Relaxed structures from a DFT study of these cases:
- a 2-atom Mg cluster on graphene
- a single Mg adatom on graphene
- a 3-atom Mg cluster on graphene
- a 4-atom Mg cluster on graphene
- a 5-atom Mg cluster on graphene
- a 6-atom Mg cluster on graphene

They can include metastable forms and reference structures, such as a clean host or a free molecule. Learned potentials proposed many of the starting structures, and made any amorphous part.

A slab (C50Mg5, net moment 1 μB), relaxed in PBEsol:
55
Lattice="12.294 0 0 6.147 10.6469 0 0 0 18.5294" pbc="T T F"
C 2.457 4.257 1.947
C -0.002 -0.001 2.001
C 7.377 0 2.028
C 9.835 0.003 2.009
C 1.228 0.706 2.003
C 3.689 0.704 2.024
C 6.147 0.708 2.033
C 8.606 0.711 2.018
C 11.064 0.71 2.002
C 3.69 2.123 2.012
C 6.151 2.127 2.027
C 8.606 2.13 2.014
C 11.063 2.129 1.997
C 13.517 2.124 1.99
C 2.454 2.834 1.978
C 4.923 2.836 2.015
C 7.378 2.839 2.018
C 9.835 2.84 2.003
C 12.292 2.836 1.986
C 4.923 4.261 1.989
C 7.379 4.258 2.01
C 9.835 4.258 2.003
C 12.289 4.256 1.981
C 3.693 4.972 1.957
C 6.153 4.971 1.999
C 8.607 4.969 2.007
C 11.062 4.968 1.997
C 13.518 4.965 1.963
C 3.695 6.394 1.97
C 6.15 6.389 1.991
C 8.605 6.388 2.006
C 11.06 6.388 2.008
C 13.52 6.388 1.996
C 4.922 7.101 1.984
C 7.377 7.099 2
C 9.833 7.099 2.013
C 12.287 7.101 2.014
C 14.758 7.103 1.992
C 4.918 8.52 1.995
C 7.376 8.518 2.003
C 9.834 8.518 2.02
C 12.292 8.521 2.026
C 14.755 8.523 2.01
C 6.148 9.228 2
C 8.605 9.227 2.013
C 11.063 9.227 2.029
C 13.523 9.23 2.025
C 15.984 9.231 2.005
C 8.605 10.645 2.014
C 11.066 10.646 2.033
Mg 3.432 3.726 4.322
Mg 13.984 6.33 4.523
Mg 13.607 4.156 6.621
Mg 3.759 5.799 6.69
Mg 3.941 2.872 7.183

A slab (C50Mg5, net moment 0.7 μB), relaxed in rev-vdW-DF2:
55
Lattice="12.3195 0 0 6.1598 10.669 0 0 0 18.5679" pbc="T T F"
C 2.458 2.843 1.948
C 14.778 4.27 1.943
C 3.695 4.984 1.945
C -0.001 -0.001 2.024
C 7.392 -0.001 2.025
C 9.855 0 2.034
C 1.23 0.71 2.005
C 3.695 0.705 1.988
C 6.161 0.709 2.008
C 8.624 0.711 2.03
C 11.087 0.711 2.029
C 3.694 2.128 1.954
C 6.165 2.131 1.991
C 8.624 2.133 2.026
C 11.086 2.133 2.025
C 13.546 2.131 1.985
C 4.933 2.842 1.958
C 7.394 2.845 2.008
C 9.855 2.845 2.029
C 12.317 2.844 2.004
C 4.933 4.272 1.954
C 7.395 4.268 2.008
C 9.856 4.266 2.029
C 12.316 4.267 2.001
C 6.166 4.982 1.989
C 8.625 4.979 2.027
C 11.086 4.979 2.023
C 13.546 4.981 1.979
C 6.162 6.404 2.004
C 8.624 6.401 2.03
C 11.086 6.402 2.029
C 13.549 6.403 1.999
C 16.016 6.407 1.98
C 4.929 7.114 2
C 7.393 7.114 2.023
C 9.855 7.113 2.035
C 12.318 7.114 2.023
C 14.783 7.115 2
C 4.928 8.536 2.021
C 7.391 8.536 2.026
C 9.856 8.535 2.029
C 12.32 8.536 2.029
C 14.783 8.537 2.022
C 6.16 9.246 2.026
C 8.624 9.246 2.023
C 11.088 9.246 2.026
C 13.551 9.247 2.028
C 16.016 9.247 2.027
C 8.623 10.667 2.004
C 11.088 10.667 2.008
Mg 3.823 3.498 4.236
Mg 14.49 5.825 5.391
Mg 4.572 1.505 6.381
Mg 1.842 2.945 6.639
Mg 4.38 4.481 7.211

A slab (C50Mg6, net moment 0.8 μB), relaxed in r2SCAN+rVV10:
56
Lattice="12.2745 0 0 6.1372 10.63 0 0 0 18.5" pbc="T T F"
C 8.592 2.124 1.838
C 9.821 2.834 1.818
C 8.588 0.705 1.917
C 11.051 0.705 1.938
C 11.047 2.123 1.878
C 7.365 2.834 1.884
C 7.364 4.254 1.922
C 9.822 4.255 1.866
C 8.595 4.966 1.916
C 11.052 4.968 1.932
C 1.232 0.703 2.05
C 6.135 0.7 1.989
C 6.136 2.119 1.972
C 4.905 2.832 2.039
C 12.275 2.839 1.963
C 12.278 4.26 1.969
C 6.137 4.968 2.013
C 13.502 4.965 2.031
C 6.137 6.384 2.038
C 8.592 6.383 1.982
C 11.049 6.383 1.982
C 13.501 6.38 2.035
C 7.365 7.09 2.025
C 9.819 7.09 1.996
C 12.275 7.087 2.017
C 4.91 8.503 2.04
C 7.366 8.505 2.045
C 9.82 8.505 2.033
C 12.273 8.504 2.023
C 14.728 8.502 2.027
C 6.139 9.211 2.038
C 8.594 9.212 2.049
C 11.047 9.211 2.032
C 13.499 9.209 2.009
C 15.956 9.206 2.016
C 6.14 10.625 2.011
C 11.046 10.627 2.035
C 13.495 10.623 1.968
C 15.957 10.625 1.959
C 3.683 0.707 2.063
C 1.231 2.125 2.053
C 3.68 2.122 2.075
C 2.458 2.838 2.078
C 4.903 4.255 2.055
C 14.729 4.254 2.068
C 3.676 4.965 2.077
C 15.954 6.381 2.066
C 4.909 7.088 2.057
C 14.729 7.087 2.051
C 8.596 10.627 2.065
Mg 6.251 3.47 4.188
Mg 9.333 1.168 4.399
Mg 12.382 2.197 4.439
Mg 9.633 4.247 4.463
Mg 7.887 2.816 6.463
Mg 10.681 2.615 6.775

A slab (C50Mg6, net moment 1 μB), relaxed in r2SCAN+rVV10:
56
Lattice="12.2745 0 0 6.1372 10.63 0 0 0 18.5" pbc="T T F"
C 2.455 0 1.945
C 4.91 0 1.967
C 7.367 -0.001 2.016
C 9.818 -0.001 2.013
C 12.273 0 1.972
C 1.227 0.709 1.955
C 3.683 0.711 1.954
C 6.138 0.711 2.001
C 8.593 0.71 2.022
C 11.045 0.71 1.994
C 1.229 2.127 1.969
C 3.684 2.128 1.972
C 6.138 2.13 2.01
C 8.592 2.126 2.025
C 11.044 2.127 1.999
C 2.457 2.837 1.976
C 4.911 2.837 1.999
C 7.365 2.836 2.026
C 9.819 2.835 2.018
C 12.273 2.836 1.994
C 2.457 4.254 2.004
C 4.91 4.253 2.015
C 7.364 4.252 2.026
C 9.819 4.252 2.02
C 12.274 4.254 2.012
C 3.683 4.962 2.016
C 6.138 4.96 2.024
C 8.592 4.96 2.021
C 11.046 4.96 2.017
C 13.503 4.962 2.015
C 3.682 6.378 2.023
C 6.136 6.376 2.02
C 8.592 6.375 2.004
C 11.048 6.377 2.007
C 13.503 6.379 2.018
C 4.909 7.086 2.018
C 7.364 7.084 2.006
C 9.819 7.084 1.99
C 12.276 7.085 2.006
C 14.73 7.086 2.021
C 7.364 8.503 1.983
C 9.82 8.503 1.964
C 12.276 8.502 1.991
C 14.73 8.502 2.02
C 17.182 8.503 2.005
C 6.135 9.212 1.983
C 8.592 9.212 1.956
C 11.048 9.212 1.966
C 13.504 9.211 2.009
C 15.956 9.211 2.015
Mg 13.114 2.872 4.994
Mg 12.081 10.542 4.99
Mg 11.764 0.111 5.114
Mg 2.847 0.457 5.058
Mg 10.351 7.988 5.104
Mg 7.33 8.236 5.085

A slab (C50Mg6, net moment 1 μB), relaxed in r2SCAN+rVV10:
56
Lattice="12.2745 0 0 6.1372 10.63 0 0 0 18.5" pbc="T T F"
C 8.587 6.379 1.95
C 11.052 6.379 1.923
C 9.82 7.087 1.917
C 12.281 7.088 1.944
C 9.821 8.505 1.929
C 2.451 0.002 2.004
C 4.915 0.002 2.001
C 7.366 0 2.017
C 9.819 -0.001 2.026
C 12.272 0 2.017
C 1.221 0.711 2.02
C 3.684 0.713 2.02
C 6.142 0.711 2.02
C 8.593 0.708 2.028
C 11.046 0.708 2.027
C 3.683 2.132 2.036
C 6.138 2.127 2.034
C 8.591 2.124 2.029
C 11.047 2.124 2.024
C 13.501 2.127 2.028
C 2.455 2.837 2.032
C 4.911 2.837 2.037
C 7.365 2.834 2.031
C 9.819 2.83 2.021
C 12.275 2.833 2.018
C 7.36 4.25 2.018
C 9.819 4.246 1.989
C 12.28 4.25 1.989
C 2.456 4.252 2.019
C 4.909 4.253 2.031
C 3.683 4.962 2.023
C 6.136 4.961 2.018
C 8.588 4.958 1.987
C 11.051 4.958 1.96
C 13.504 4.96 1.991
C 3.682 6.378 2.014
C 6.135 6.378 2.001
C 13.504 6.378 1.973
C 4.908 7.087 2.011
C 7.358 7.088 1.969
C 14.73 7.087 1.998
C 4.909 8.504 2.011
C 7.358 8.502 1.969
C 12.28 8.504 1.961
C 14.73 8.503 2.006
C 6.135 9.212 2.001
C 8.588 9.21 1.961
C 11.052 9.212 1.956
C 13.504 9.213 1.997
C 15.956 9.213 2.018
Mg 9.959 5.806 4.296
Mg 9.559 9.975 4.406
Mg 12.415 4.892 5.965
Mg 11.438 7.889 5.982
Mg 8.413 7.854 6.106
Mg 9.99 5.648 7.4

A slab (C50Mg6, net moment 1 μB), relaxed in r2SCAN+rVV10:
56
Lattice="12.2745 0 0 6.1372 10.63 0 0 0 18.5" pbc="T T F"
C 1.225 0.706 1.928
C 13.5 2.13 1.912
C 2.456 2.84 1.942
C 12.274 2.841 1.928
C 6.137 10.623 1.942
C 3.687 0.707 1.995
C 6.137 0.709 2.038
C 8.588 0.707 2.027
C 11.048 0.706 1.954
C 3.687 2.129 1.98
C 6.137 2.126 2.034
C 8.588 2.128 2.026
C 11.048 2.13 1.953
C 4.913 2.837 2.013
C 7.362 2.837 2.037
C 9.818 2.839 1.998
C 4.911 4.254 2.012
C 7.364 4.254 2.032
C 9.819 4.257 2.006
C 12.275 4.255 1.959
C 14.729 4.258 1.967
C 3.683 4.962 1.998
C 6.137 4.962 2.026
C 8.591 4.962 2.025
C 11.047 4.963 1.992
C 13.502 4.963 1.972
C 3.682 6.379 2.009
C 6.137 6.378 2.019
C 8.592 6.379 2.022
C 11.047 6.379 2.013
C 13.502 6.379 2.003
C 4.91 7.085 2.013
C 7.364 7.085 2.016
C 9.82 7.086 2.022
C 12.275 7.086 2.017
C 14.729 7.086 2.013
C 4.909 8.502 1.999
C 7.365 8.501 1.997
C 9.82 8.502 2.02
C 12.275 8.503 2.031
C 14.728 8.502 2.023
C 6.137 9.21 1.978
C 8.592 9.206 2
C 11.048 9.211 2.029
C 13.501 9.211 2.034
C 15.956 9.207 2.008
C 8.593 10.625 1.974
C 11.051 10.627 2.028
C 13.499 10.628 2.04
C 15.955 10.626 2
Mg 2.236 1.391 4.293
Mg 10.238 1.335 4.439
Mg 12.543 3.013 6.001
Mg 3.336 3.735 6.002
Mg 6.179 10.619 6.055
Mg 2.36 1.35 7.395

A slab (C50Mg6, net moment 1 μB), relaxed in PBEsol:
56
Lattice="12.294 0 0 6.147 10.6469 0 0 0 18.5294" pbc="T T F"
C -0.001 0 1.978
C 2.459 0 1.951
C 4.918 0 1.974
C 7.378 0 2.019
C 9.834 0 2.014
C 1.229 0.71 1.962
C 3.689 0.712 1.96
C 6.147 0.712 2.003
C 8.606 0.711 2.021
C 11.063 0.71 1.997
C 1.23 2.131 1.976
C 3.689 2.132 1.977
C 6.147 2.132 2.008
C 8.605 2.13 2.022
C 11.061 2.13 2.002
C 2.46 2.841 1.982
C 4.919 2.841 1.999
C 7.376 2.84 2.022
C 9.834 2.84 2.017
C 12.291 2.84 1.999
C 2.46 4.261 2.008
C 4.918 4.26 2.013
C 7.376 4.259 2.022
C 9.834 4.259 2.018
C 12.293 4.261 2.017
C 3.689 4.969 2.016
C 6.147 4.968 2.021
C 8.605 4.968 2.018
C 11.063 4.968 2.019
C 13.524 4.97 2.02
C 3.688 6.388 2.023
C 6.146 6.386 2.019
C 8.606 6.386 2.006
C 11.066 6.387 2.013
C 13.525 6.389 2.024
C 4.917 7.097 2.02
C 7.376 7.094 2.007
C 9.836 7.096 1.996
C 12.296 7.097 2.015
C 14.754 7.098 2.023
C 4.916 8.516 2.009
C 7.376 8.516 1.987
C 9.835 8.517 1.973
C 12.296 8.517 2.003
C 14.754 8.516 2.023
C 6.145 9.226 1.988
C 8.606 9.227 1.964
C 11.066 9.226 1.978
C 13.526 9.226 2.016
C 15.982 9.227 2.018
Mg 2.861 0.45 5.031
Mg 13.154 2.873 4.976
Mg 12.107 10.552 4.972
Mg 11.792 0.109 5.085
Mg 10.374 7.993 5.074
Mg 7.353 8.252 5.066

A slab (C50Mg6, net moment 0.8 μB), relaxed in rev-vdW-DF2:
56
Lattice="12.3195 0 0 6.1598 10.669 0 0 0 18.5679" pbc="T T F"
C 2.464 0 1.963
C 4.929 0.001 1.982
C 7.393 0 2.015
C 9.854 -0.001 2.012
C 12.318 0 1.98
C 1.231 0.712 1.969
C 3.697 0.713 1.972
C 6.161 0.713 2.004
C 8.624 0.712 2.019
C 11.086 0.712 1.997
C 1.232 2.135 1.982
C 3.697 2.136 1.989
C 6.16 2.136 2.013
C 8.623 2.134 2.023
C 11.086 2.135 2.002
C 2.465 2.847 1.992
C 4.928 2.846 2.01
C 7.392 2.846 2.026
C 9.855 2.845 2.019
C 12.318 2.846 1.999
C 2.465 4.269 2.016
C 4.928 4.268 2.025
C 7.391 4.268 2.028
C 9.855 4.268 2.022
C 12.319 4.269 2.017
C 3.697 4.979 2.027
C 6.16 4.978 2.028
C 8.623 4.978 2.022
C 11.087 4.979 2.021
C 13.552 4.98 2.024
C 3.696 6.401 2.033
C 6.159 6.4 2.021
C 8.623 6.399 2.008
C 11.088 6.401 2.015
C 13.552 6.402 2.029
C 4.927 7.112 2.024
C 7.391 7.11 2.006
C 9.855 7.111 1.999
C 12.32 7.112 2.018
C 14.784 7.112 2.032
C 4.926 8.534 2.01
C 7.391 8.534 1.986
C 9.856 8.534 1.979
C 12.321 8.534 2.006
C 14.784 8.534 2.027
C 6.158 9.246 1.987
C 8.624 9.246 1.969
C 11.089 9.246 1.983
C 13.553 9.246 2.017
C 16.015 9.246 2.018
Mg 2.893 0.43 5.137
Mg 11.792 0.097 5.229
Mg 13.208 2.946 5.22
Mg 10.447 7.953 5.219
Mg 7.357 8.191 5.238
Mg 12.233 10.595 5.227

A slab (C50Mg6, net moment 1 μB), relaxed in PBEsol:
56
Lattice="12.294 0 0 6.147 10.6469 0 0 0 18.5294" pbc="T T F"
C 11.07 6.389 1.946
C 9.836 7.098 1.933
C 9.837 8.518 1.946
C 2.455 0.003 2.012
C 4.922 0.003 2.009
C 7.378 0 2.014
C 9.835 -0.001 2.021
C 12.292 0 2.021
C 1.224 0.712 2.025
C 3.689 0.715 2.023
C 6.151 0.711 2.019
C 8.606 0.709 2.022
C 11.064 0.709 2.027
C 1.229 2.13 2.033
C 3.689 2.134 2.032
C 6.147 2.13 2.027
C 8.605 2.128 2.023
C 11.065 2.127 2.028
C 2.458 2.841 2.031
C 4.918 2.841 2.028
C 7.375 2.838 2.022
C 9.835 2.834 2.021
C 12.294 2.838 2.028
C 2.46 4.259 2.019
C 4.917 4.259 2.019
C 7.371 4.256 2.009
C 9.836 4.254 1.997
C 12.299 4.256 2.01
C 3.688 4.969 2.014
C 6.145 4.968 2.007
C 8.602 4.965 1.989
C 11.069 4.966 1.984
C 13.525 4.968 2.006
C 3.688 6.388 2.006
C 6.144 6.388 1.995
C 8.601 6.39 1.958
C 13.526 6.388 1.986
C 4.916 7.099 2.003
C 7.37 7.099 1.976
C 12.3 7.099 1.963
C 14.754 7.099 1.998
C 7.37 8.516 1.98
C 12.299 8.517 1.975
C 14.754 8.517 2.002
C 17.21 8.517 2.007
C 6.144 9.227 2.005
C 8.601 9.226 1.974
C 11.07 9.227 1.975
C 13.526 9.228 1.998
C 15.982 9.228 2.013
Mg 9.775 5.809 4.324
Mg 9.606 9.796 4.415
Mg 12.194 4.634 5.941
Mg 11.36 7.72 6.066
Mg 8.302 7.83 6.195
Mg 9.826 5.548 7.448

A slab (C50Mg6, net moment 0.7 μB), relaxed in rev-vdW-DF2:
56
Lattice="12.3195 0 0 6.1598 10.669 0 0 0 18.5679" pbc="T T F"
C 9.856 7.115 1.947
C 2.463 0 1.997
C 4.93 0.001 1.999
C 7.392 0 2.026
C 9.855 0 2.033
C 12.318 0 2.013
C 1.23 0.712 2.009
C 3.698 0.713 2.004
C 6.161 0.711 2.022
C 8.624 0.711 2.036
C 11.087 0.711 2.026
C 1.232 2.134 2.016
C 3.696 2.136 2.02
C 6.16 2.134 2.034
C 8.623 2.132 2.035
C 11.088 2.132 2.021
C 2.464 2.846 2.02
C 4.928 2.846 2.031
C 7.391 2.844 2.036
C 9.856 2.841 2.024
C 12.32 2.844 2.008
C 2.464 4.268 2.019
C 4.927 4.268 2.032
C 7.388 4.266 2.025
C 9.857 4.264 2.004
C 12.323 4.266 1.991
C 3.696 4.979 2.026
C 6.158 4.979 2.024
C 8.62 4.978 2.003
C 11.091 4.978 1.974
C 13.553 4.979 1.999
C 3.696 6.401 2.024
C 6.158 6.402 2.011
C 8.621 6.404 1.97
C 11.091 6.403 1.953
C 13.553 6.402 1.993
C 4.927 7.113 2.021
C 7.388 7.114 1.985
C 12.323 7.114 1.971
C 14.784 7.113 2.014
C 4.927 8.535 2.02
C 7.389 8.536 1.985
C 9.855 8.537 1.957
C 12.321 8.536 1.987
C 14.784 8.536 2.021
C 6.158 9.247 2.007
C 8.623 9.245 1.974
C 11.088 9.247 1.978
C 13.553 9.247 2.013
C 16.015 9.247 2.029
Mg 9.793 5.635 4.559
Mg 2.748 0.157 5.036
Mg 11.236 8.33 5.422
Mg 12.593 5.33 5.854
Mg 8.149 7.925 5.893
Mg 10.242 6.344 7.614
